Relaxed structures: amorphous In82Sn10W8 oxide

A learned potential made each cell by melting and quenching, and DFT then relaxed it at 0 K.

A cell of the glass, with its volume free (In30O62Sn4W3), relaxed in r2SCAN+rVV10:
99
Lattice="11.0014 0 0 0 11.0014 0 0 0 11.0014" pbc="T T T"
In 9.072 6.616 0.011
O 5.51 0.385 0.135
O 0.14 7.73 0.228
O 8.413 8.601 0.161
O 0.041 10.916 0.155
In 9.225 1.357 0.319
O 5.414 8.278 0.342
O 1.983 5.743 0.527
O 3.017 9.379 0.497
O 7.268 5.574 0.575
O 7.547 2.685 0.772
O 2.287 3.193 0.845
In 1.938 0.115 1.101
In 0.333 4.466 1.145
In 10.031 9.341 1.226
In 5.536 6.559 1.476
In 1.983 7.769 1.513
In 4.96 9.922 1.543
O 10.15 2.801 1.566
O 9.609 5.465 1.71
In 5.869 1.83 1.766
O 9.169 0.138 2.101
O 3.896 1.116 2.202
Sn 8.247 4.024 2.279
O 0.862 9.409 2.391
O 6.101 3.847 2.501
O 3.491 6.733 2.648
O 6.392 0.012 2.744
O 1.379 1.061 2.867
In 2.798 2.728 3.014
O 1.281 4.238 3.013
O 8.971 8.554 3.023
O 0.917 6.828 3.214
O 3.798 9.379 3.173
In 10.385 1.502 3.32
O 6.146 6.852 3.409
O 8.491 2.459 3.639
Sn 8.001 10.252 3.596
O 3.659 4.504 3.92
W 2.104 5.672 4.033
O 8.119 5.058 4.123
In 0.047 8.73 4.2
In 2.843 10.898 4.157
In 5.812 4.798 4.341
In 4.503 7.864 4.444
In 8.023 7.196 4.478
O 9.676 10.69 4.661
O 3.088 1.787 4.948
O 6.872 9.129 4.884
O 10.864 2.228 5.223
O 2.722 6.966 5.29
O 9.949 7.48 5.31
O 1.339 9.929 5.364
In 8.709 3.357 5.521
O 1.272 4.948 5.488
O 6.548 3.333 5.691
O 5.156 6.213 5.818
O 4.182 9.602 5.823
In 1.674 2.766 6.182
In 10.396 0.357 6.486
O 7.687 6.822 6.581
O 3.288 3.972 6.822
In 5.98 9.86 6.779
In 9.747 6.579 7.097
In 2.573 9.986 7.099
O 9.231 2.017 7.208
In 5.185 3.512 7.161
O 9.315 4.561 7.172
O 1.427 0.827 7.309
In 2.54 5.887 7.253
O 7.761 10.585 7.339
Sn 5.969 6.69 7.586
O 0.751 6.74 7.776
O 0.593 3.485 7.866
O 4.012 7.126 8.211
O 5.615 1.854 8.295
O 10.382 10.011 8.257
In 7.659 1.375 8.398
O 5.989 4.932 8.486
O 6.299 8.484 8.467
O 4.377 10.473 8.453
W 10.02 3.599 8.683
O 2.058 9.272 8.949
O 9.296 7.416 8.976
In 8.253 9.325 9.149
In 0.742 0.395 9.25
O 8.142 3.278 9.226
O 2.56 4.532 9.174
In 0.339 8.171 9.191
O 10.422 2.033 9.642
Sn 4.394 1.113 9.709
In 4.142 8.67 9.665
O 8.128 0.225 10.022
O 10.296 4.831 10.008
O 2.496 1.021 10.226
In 6.54 4.077 10.329
O 4.649 3.029 10.597
W 3.145 4.448 10.799
O 4.596 5.527 10.971

A cell of the glass, with its volume free (In32O65Sn4W3), relaxed in r2SCAN+rVV10:
104
Lattice="11.181 0 0 0 11.181 0 0 0 11.181" pbc="T T T"
O 9.713 7.917 0.059
In 7.013 2.061 0.246
O 3.658 5.398 0.258
O 6.811 6.741 0.46
W 5.078 10.146 0.47
Sn 10.824 1.512 0.835
In 3.412 1.764 0.755
O 7.51 4.18 0.76
O 1.404 3.999 1.037
In 8.773 9.697 1.008
In 1.686 10.28 1.097
O 8.993 0.687 1.18
O 10.074 5.731 1.538
O 1.856 6.654 1.524
O 6.675 9.687 1.485
In 11.092 7.617 1.681
O 4.201 8.905 1.713
O 4.647 0.507 1.887
O 1.429 1.14 1.862
W 2.971 5.018 1.992
O 10.9 9.793 2.004
O 3.697 3.32 2.16
O 6.801 2.07 2.307
In 6.777 7.695 2.312
Sn 11.101 4.334 2.423
O 10.328 2.53 2.515
O 8.783 8.294 2.701
In 7.206 4.102 2.922
O 4.199 5.777 3.016
O 2.432 10.128 3.035
In 8.575 1.389 3.15
O 1.637 4.868 3.385
In 4.984 1.762 3.537
O 7.244 6.034 3.6
W 3.824 8.962 3.664
O 5.398 7.958 3.81
O 11.043 7.496 3.998
In 1.617 0.705 4.104
In 10.309 9.501 4.079
O 5.593 3.663 4.232
O 10.271 4.958 4.167
O 8.362 3.039 4.403
O 9.062 11.108 4.391
In 9.046 6.68 4.464
O 2.733 7.828 4.493
O 4.393 10.184 4.801
O 3.378 1.556 4.897
In 5.162 5.756 4.978
In 1.28 6.167 5.014
O 6.316 0.965 5.071
O 0.683 2.304 5.098
O 0.715 10.301 5.217
O 8.462 8.656 5.357
In 10.153 3.396 5.588
O 3.118 4.996 5.678
In 7.495 10.581 5.688
In 6.837 2.895 5.999
O 6.653 4.939 6.199
In 2.15 3.183 6.37
O 0.441 4.685 6.541
In 4.412 0.404 6.562
O 9.153 6.435 6.643
O 4.822 7.068 6.607
In 1.648 9.264 6.765
O 1.43 7.188 6.888
O 8.742 3.063 7.061
Sn 8.729 8.404 7.347
O 5.501 2.054 7.429
O 3.486 9.864 7.405
O 6.105 10.385 7.436
O 8.751 10.436 7.4
O 2.766 1.468 7.526
In 3.248 6.063 7.54
In 7.36 5.652 7.92
In 10.911 6.105 7.943
In 5.054 8.573 8.087
O 7.135 7.726 8.311
O 10.419 8.106 8.293
O 0.759 10.357 8.318
O 0.296 2.526 8.447
O 2.813 4.174 8.358
Sn 1.428 0.917 8.912
In 4.504 3.058 8.887
In 9.466 3.007 8.991
O 5.779 4.832 9.027
In 7.436 11.123 8.962
O 3.601 7.333 9.11
O 9.074 5.186 9.204
O 7.881 1.884 9.576
O 0.852 5.862 9.707
In 10.742 9.423 9.842
In 1.234 3.877 10.03
O 2.468 2.161 10.162
O 8.819 10.159 10.158
O 5.235 9.066 10.27
O 0.401 0.225 10.668
O 6.114 0.248 10.724
In 2.355 7.058 10.66
O 5.068 2.893 10.92
O 10.477 3.102 10.877
In 5.704 5.059 11.055
In 8.761 6.011 11.139
O 1.144 8.685 11.073
O 3.353 10.84 11.081

A cell of the glass, with its volume free (In30O60Sn3W3), relaxed in r2SCAN+rVV10:
96
Lattice="10.7965 0 0 0 10.7965 0 0 0 10.7965" pbc="T T T"
In 5.693 1.584 0.171
O 0.896 5.101 0.167
O 0.044 2.103 0.283
In 1.969 3.154 0.333
O 10.059 7.563 0.386
O 7.062 8.528 0.446
O 1.408 9.622 0.353
O 5.934 5.955 1.026
O 6.614 3.287 1.07
O 3.816 2.172 1.216
In 5.047 8.983 1.201
In 4.81 4.197 1.489
O 6.433 0.293 1.693
Sn 7.662 5.017 1.728
O 2.231 7.08 1.789
In 8.742 8.683 1.798
In 0.285 6.053 1.947
In 10.365 2.521 2.237
O 9.587 4.558 2.336
O 1.566 3.119 2.434
O 3.63 10.096 2.369
In 1.607 9.204 2.534
O 8.12 6.899 2.736
O 8.838 10.483 2.795
O 8.371 2.21 2.885
O 10.6 8.044 2.888
O 0.958 0.385 2.976
In 2.948 1.314 3.005
O 4.926 7.649 3.128
O 3.957 4.856 3.186
W 7.135 0.851 3.276
O 6.861 4.622 3.61
Sn 3.085 6.577 3.629
O 1.13 5.693 3.917
O 5.942 1.996 3.952
O 6.361 10.02 3.996
In 6.746 7.011 4.292
O 2.398 8.347 4.347
In 4.342 9.348 4.338
In 10.144 0.399 4.415
O 10.415 2.588 4.446
O 3.363 2.692 4.576
In 8.522 3.609 4.618
In 1.502 3.671 4.585
In 10.136 7.024 4.644
In 5.05 4.133 4.88
O 3.132 0.058 5.026
O 8.11 0.674 5.099
O 9.088 5.445 5.399
O 8.332 8.261 5.382
O 3.575 5.979 5.544
O 5.62 8.425 5.777
O 10.744 9.879 5.791
O 6.238 5.762 5.879
Sn 7.06 9.889 5.961
O 1.507 1.992 6.381
O 0.318 7.377 6.433
In 1.856 9.762 6.448
In 3.734 1.46 6.452
O 1.262 4.444 6.544
O 7.84 3.303 6.618
O 5.733 0.389 6.827
O 4.836 3.225 6.77
In 1.991 6.391 6.931
In 4.972 6.932 7.148
In 7.946 5.329 7.184
In 9.606 8.577 7.175
O 3.104 8.263 7.271
In 6.657 2.041 7.696
W 0.735 2.982 7.723
O 8.123 9.924 7.687
O 2.925 0.125 7.887
O 10.364 1.607 8.027
O 10.224 4.224 8.306
O 3.379 5.911 8.413
O 8.781 6.918 8.383
O 6.163 5.386 8.49
O 0.251 9.613 8.485
O 5.898 8.222 8.634
In 4.395 4.15 8.694
In 3.994 9.441 8.865
O 2.027 3.004 8.971
O 5.182 2.363 9.159
O 0.992 7.295 9.38
In 7.135 9.811 9.518
O 7.547 1.165 9.567
In 10.103 5.765 9.677
In 9.574 1.137 9.829
In 6.744 6.697 10.015
W 0.203 8.858 10.124
O 5.219 10.427 10.272
In 2.686 6.447 10.493
O 3.843 8.122 10.518
O 9.403 9.905 10.501
O 3.553 4.546 10.687
O 8.336 5.416 10.672

A cell of the glass, with its volume free (In30O62Sn4W3), relaxed in r2SCAN+rVV10:
99
Lattice="11.0114 0 0 0 11.0114 0 0 0 11.0114" pbc="T T T"
O 4.584 3.232 0.124
In 10.592 4.867 0.088
Sn 10.271 9.944 0.086
In 3.212 10.535 0.319
O 3.55 8.424 0.353
O 1.313 9.661 0.377
W 8.581 2.188 0.477
In 2.905 4.497 0.498
In 7.272 8.036 0.754
O 4.896 0.316 1.07
O 2.306 1.219 1.098
O 10.285 0.783 1.159
O 1.052 3.67 1.401
O 9.355 3.497 1.604
O 7.506 1.441 1.691
O 1.714 7.303 1.731
O 7.001 9.861 1.66
O 6.424 4.812 1.756
O 10.276 5.97 1.897
O 10.071 9.265 2.078
In 8.308 5.358 2.216
O 3.499 4.412 2.574
O 7.657 7.298 2.618
In 2.644 2.385 2.763
In 5.499 10.968 3.007
In 10.706 0.169 3.159
In 5.471 3.766 3.232
In 0.171 7.628 3.164
In 10.984 4.243 3.283
In 8.302 9.181 3.325
O 4.516 1.816 3.564
O 1.514 0.868 3.828
O 4.143 9.632 3.889
O 8.968 4.818 4.142
O 0.803 5.963 4.197
O 10.342 2.36 4.349
O 0.801 9.361 4.297
O 6.68 9.843 4.407
O 1.751 3.459 4.463
In 2.736 5.386 4.612
O 9.217 10.702 4.556
O 6.682 2.884 4.71
O 9.473 7.906 4.749
In 2.584 10.356 4.951
O 4.531 4.443 5.133
O 3.415 7.302 5.292
In 5.272 8.394 5.303
In 8.607 3.075 5.365
In 8.375 6.343 5.442
Sn 0.974 1.953 5.621
O 6.374 6.577 5.649
In 4.656 2.36 5.791
In 10.395 9.409 5.973
In 7.492 10.994 6.046
O 2.815 1.25 6.126
O 5.515 0.594 6.251
O 0.36 0.214 6.637
O 8.772 4.721 6.843
O 8.371 1.717 6.884
O 2.167 5.553 6.932
O 3.238 9.538 6.901
In 5.256 5.273 6.997
O 6.324 9.246 6.989
Sn 2.558 7.512 7.139
O 0.191 2.773 7.278
O 0.774 8.5 7.27
O 8.954 10.115 7.459
O 4.442 3.433 7.644
O 4.517 7.069 7.824
O 8.585 7.164 7.909
In 4.861 10.575 7.942
In 9.802 1.172 8.224
In 1.248 4.29 8.215
In 1.569 10.309 8.17
O 6.813 4.985 8.571
W 8.627 5.495 8.571
In 7.632 8.909 8.561
O 10.455 5.158 8.83
O 5.767 1.018 9.185
O 2.497 8.015 9.204
O 3.128 0.203 9.26
In 4.119 2.293 9.363
O 0.11 0.121 9.538
O 5.698 9.342 9.631
O 2.121 3.161 9.731
Sn 4.56 7.587 9.793
O 8.547 0.743 10.204
O 10.149 2.826 10.208
O 4.103 5.718 10.329
O 8.61 5.566 10.447
O 6.383 6.913 10.389
O 1.418 5.847 10.541
O 8.503 9.139 10.453
O 7.434 3.168 10.583
O 10.898 7.978 10.553
In 5.997 4.755 10.678
In 6.542 0.058 10.871
In 0.826 1.877 10.922
W 1.631 7.698 10.999

A cell of the glass, with its volume free (In30O62Sn4W3), relaxed in r2SCAN+rVV10:
99
Lattice="10.9204 0 0 0 10.9204 0 0 0 10.9204" pbc="T T T"
O 1.345 5.073 0.055
O 5.337 9.352 0.115
O 7.206 7.341 0.216
In 4.382 0.389 0.34
W 7.334 1.963 0.317
O 2.878 7.796 0.356
In 5.084 7.258 0.54
O 0.424 10.891 0.54
Sn 4.797 3.868 0.811
In 7.926 5.401 0.877
In 7.397 9.344 0.984
O 7.742 0.518 1.212
In 0.094 6.3 1.223
O 5.632 2.032 1.439
O 8.249 3.179 1.392
O 1.086 2.885 1.71
O 6.126 5.106 1.748
O 0.732 8.357 1.932
O 3.152 0.75 1.985
O 9.041 8.445 2.078
In 0.931 0.895 2.317
O 9.403 5.506 2.3
In 2.659 7.482 2.41
O 4.007 3.756 2.68
O 4.769 7.154 2.695
O 6.447 9.767 2.837
O 9.567 10.823 2.77
O 1.424 5.859 2.995
W 10.338 9.189 3.147
Sn 4.098 1.781 3.405
In 8.997 3.171 3.365
In 1.195 3.821 3.639
In 5.411 5.201 3.713
O 1.085 10.156 3.661
O 10.784 2.03 3.761
In 7.8 10.746 4.089
O 10.405 7.633 4.16
In 5.262 8.66 4.18
O 7.355 4.392 4.317
In 8.911 6.111 4.439
O 2.867 8.059 4.369
O 2.544 2.399 4.516
O 3.972 10.623 4.474
O 10.147 4.383 4.629
O 5.548 1.872 4.736
O 8.346 1.724 4.849
O 7.331 7.316 4.855
O 9.631 9.903 5.008
In 1.209 6.797 5.107
Sn 2.311 9.776 5.342
O 4.328 4.883 5.406
O 6.612 9.935 5.594
In 10.301 1.184 5.669
O 1.489 4.873 5.702
In 6.997 2.984 5.913
O 5.047 7.763 6.075
O 1.075 0.142 6.309
In 5.043 0.341 6.272
In 2.921 3.469 6.316
O 10.176 6.212 6.32
O 1.22 8.387 6.382
O 0.435 2.795 6.553
Sn 6.958 8.147 6.703
W 10.634 4.484 6.838
In 10.427 9.352 7.004
O 3.477 10.049 7.093
O 8.878 3.898 7.191
In 4.748 5.951 7.178
O 6.441 1.477 7.369
O 3.632 1.778 7.379
O 6.037 4.064 7.441
O 9.413 0.322 7.577
O 8.763 8.293 7.626
O 6.641 6.606 8.035
O 6.182 9.465 8.13
In 2.067 0.481 8.168
O 3.454 4.454 8.156
O 0.58 4.936 8.308
In 7.504 0.085 8.522
O 3.568 7.229 8.468
In 7.564 4.803 8.612
In 4.981 2.722 8.718
In 4.305 9.081 8.845
O 0.575 9.853 8.833
O 0.843 1.831 9.237
In 2.474 5.871 9.497
In 8.883 7.703 9.632
In 10.229 0.427 9.714
O 8.536 1.799 9.858
O 3.057 10.456 9.864
O 6.009 1.046 9.986
O 8.882 5.545 9.964
O 8.55 9.822 10.08
O 6.442 3.646 10.294
O 10.804 7.532 10.439
O 3.674 2.617 10.511
In 1.556 3.049 10.669
O 4.247 5.503 10.74
In 1.29 9.126 10.716

A cell of the glass, with its volume free (In32O63Sn3W3), relaxed in r2SCAN+rVV10:
101
Lattice="11.0049 0 0 0 11.0049 0 0 0 11.0049" pbc="T T T"
O 8.11 9.2 0.066
In 8.57 2.26 0.348
O 4.765 0.363 0.381
In 2.801 3.638 0.439
O 5.244 8.588 0.352
In 0.644 0.115 0.564
O 6.714 6.303 0.782
In 9.897 8.266 0.813
O 2.708 9.819 1.14
In 4.712 6.675 1.335
O 2.036 1.565 1.36
In 6.667 10.207 1.371
O 4.619 3.033 1.48
O 1.534 7.021 1.616
O 7.656 0.967 1.781
O 8.856 3.492 1.962
In 8.056 5.34 2.024
O 0.165 9.488 2.033
Sn 3.616 0.45 2.075
O 1.817 4.233 2.165
O 9.701 6.757 2.283
O 10.421 1.165 2.504
Sn 2.101 8.658 2.642
In 0.824 2.597 2.939
O 4.613 5.229 2.901
O 7.357 8.768 2.926
O 5.204 10.568 2.866
O 4.033 7.847 2.967
In 0.634 5.792 3.176
W 4.806 3.413 3.358
In 8.473 1.847 3.459
O 6.463 2.957 3.492
O 2.147 10.513 3.574
O 3.7 1.877 3.657
O 10.653 4.065 3.872
In 10.909 10.669 3.865
O 7.886 5.652 4.105
In 8.818 7.663 4.063
In 5.681 8.928 4.147
O 1.704 7.529 4.211
In 3.641 6.347 4.667
O 10.431 8.926 4.828
O 1.076 1.638 4.929
O 1.925 5.198 4.931
O 9.234 0.327 5.029
O 4.453 4.03 5.11
O 10.273 6.362 5.164
In 2.932 0.405 5.313
O 8.517 2.842 5.288
Sn 9.273 4.651 5.267
O 5.304 7.253 5.445
O 4.413 9.956 5.413
O 7.747 8.284 5.792
In 1.747 3.439 5.901
In 0.901 7.151 6.131
O 6.35 0.665 6.194
In 9.222 9.586 6.454
In 9.829 1.665 6.565
O 3.248 2.011 6.639
O 10.781 3.593 6.719
O 2.906 7.217 6.767
In 6.725 6.779 6.893
O 8.381 5.227 7.077
In 4.033 8.992 7.131
In 4.549 3.581 7.169
O 2.335 10.361 7.162
O 10.665 8.223 7.514
O 10.317 10.928 7.742
O 2.69 4.436 7.775
W 6.564 0.606 7.902
O 8.211 1.815 7.919
O 5.659 5.17 7.908
O 0.518 5.731 7.934
O 7.707 10.137 8.007
O 5.821 2.387 8.291
In 2.877 1.214 8.543
O 1.004 2.298 8.524
In 7.563 3.806 8.458
In 9.699 6.598 8.498
O 5.151 7.85 8.507
In 0.908 9.602 8.55
O 4.861 10.831 8.475
In 3.709 6.234 8.55
O 7.828 7.264 8.637
W 0.431 3.993 8.677
O 9.728 3.998 9.213
O 2.421 8.099 9.423
In 9.036 10.738 9.616
O 3.684 2.662 9.839
O 2.074 10.885 9.856
O 7.134 0.724 10.044
In 6.744 7.772 10.21
O 1.191 4.473 10.288
O 10.714 9.58 10.308
In 3.796 9.671 10.315
O 10.41 6.76 10.445
O 7.15 3.556 10.491
O 10.141 1.23 10.598
In 5.567 2.155 10.617
In 1.473 6.628 10.629
O 3.542 5.778 10.749
